Relaxed surfaces of HfO8Cr2 (Cmcm)

Miller indices refer to the conventional cell with roughly a = 15.7 Å, b = 3.9 Å, c = 11.2 Å. A slab's termination, or an adsorbate's site, needn't be the most stable one. Unless it was free, the lattice is the bulk crystal's, which may come from another functional.

A (100) slab (8 Cr, 4 Hf and 32 O atoms), relaxed in r2SCAN+rVV10:
44
Lattice="4.0089 0 0 0 11.7019 0 0 0 27.8244" pbc="T T F"
O 2.09 2.925 7.477
O 1.918 8.776 7.477
Cr 3.009 2.925 8.73
Cr 1 8.776 8.73
O 3.924 1.557 8.785
O 3.924 4.294 8.785
O 0.085 7.408 8.785
O 0.085 10.145 8.785
Hf 0 0 10.239
O 2.004 0 10.235
O 2.081 2.925 10.228
Hf 0 5.851 10.239
O 2.004 5.851 10.235
O 1.927 8.776 10.228
O 3.91 1.556 11.694
Cr 2.997 2.925 11.734
O 3.91 4.295 11.694
O 0.098 7.407 11.694
Cr 1.012 8.776 11.734
O 0.098 10.146 11.694
O 2.047 2.925 12.963
O 1.962 8.776 12.963
O 0.042 2.925 14.861
O 3.967 8.776 14.861
O 1.906 1.556 16.13
Cr 0.993 2.925 16.091
O 1.906 4.295 16.13
O 2.103 7.407 16.13
Cr 3.016 8.776 16.091
O 2.103 10.146 16.13
O 0 0 17.589
Hf 2.004 0 17.585
O 0.077 2.925 17.596
O 0 5.851 17.589
Hf 2.004 5.851 17.585
O 3.932 8.776 17.596
O 1.92 1.557 19.04
O 1.92 4.294 19.04
O 2.089 7.408 19.04
O 2.089 10.145 19.04
Cr 1.005 2.925 19.094
Cr 3.004 8.776 19.094
O 0.086 2.925 20.347
O 3.923 8.776 20.347

A (100) slab (12 Cr, 6 Hf and 48 O atoms), relaxed in r2SCAN+rVV10 with the first 26 atoms held:
66
Lattice="4.0089 0 0 0 11.7019 0 0 0 35.1821" pbc="T T F"
O 2.058 2.925 12.967
O 1.951 8.776 12.967
O 0.054 2.925 14.858
O 3.955 8.776 14.858
O 1.914 1.555 16.134
Cr 1.002 2.925 16.089
O 1.914 4.296 16.134
O 2.095 7.406 16.134
Cr 3.007 8.776 16.089
O 2.095 10.147 16.134
O 0 0 17.591
Hf 2.004 0 17.591
O 0.083 2.925 17.591
O 0 5.851 17.591
Hf 2.004 5.851 17.591
O 3.926 8.776 17.591
O 1.914 1.555 19.048
O 1.914 4.296 19.048
O 2.095 7.406 19.048
O 2.095 10.147 19.048
Cr 1.002 2.925 19.093
Cr 3.007 8.776 19.093
O 0.054 2.925 20.324
O 3.955 8.776 20.324
O 2.058 2.925 22.215
O 1.951 8.776 22.215
O 2.093 2.925 7.478
O 1.916 8.776 7.478
Cr 3.012 2.925 8.731
Cr 0.997 8.776 8.731
O 3.926 1.557 8.785
O 3.926 4.294 8.785
O 0.082 7.408 8.785
O 0.082 10.145 8.785
Hf 0 0 10.24
O 2.004 0 10.237
O 2.086 2.925 10.231
Hf 0 5.851 10.24
O 2.004 5.851 10.237
O 1.923 8.776 10.231
O 3.917 1.556 11.695
Cr 3.004 2.925 11.734
O 3.917 4.295 11.695
O 0.092 7.407 11.695
Cr 1.005 8.776 11.734
O 0.092 10.146 11.695
Cr 3.004 2.925 23.448
Cr 1.005 8.776 23.448
O 3.917 1.556 23.487
O 3.917 4.295 23.487
O 0.092 7.407 23.487
O 0.092 10.146 23.487
Hf 0 0 24.942
O 2.004 0 24.945
Hf 0 5.851 24.942
O 2.004 5.851 24.945
O 2.086 2.925 24.951
O 1.923 8.776 24.951
O 3.926 1.557 26.397
O 3.926 4.294 26.397
O 0.082 7.408 26.397
O 0.082 10.145 26.397
Cr 3.012 2.925 26.451
Cr 0.997 8.776 26.451
O 2.093 2.925 27.704
O 1.916 8.776 27.704
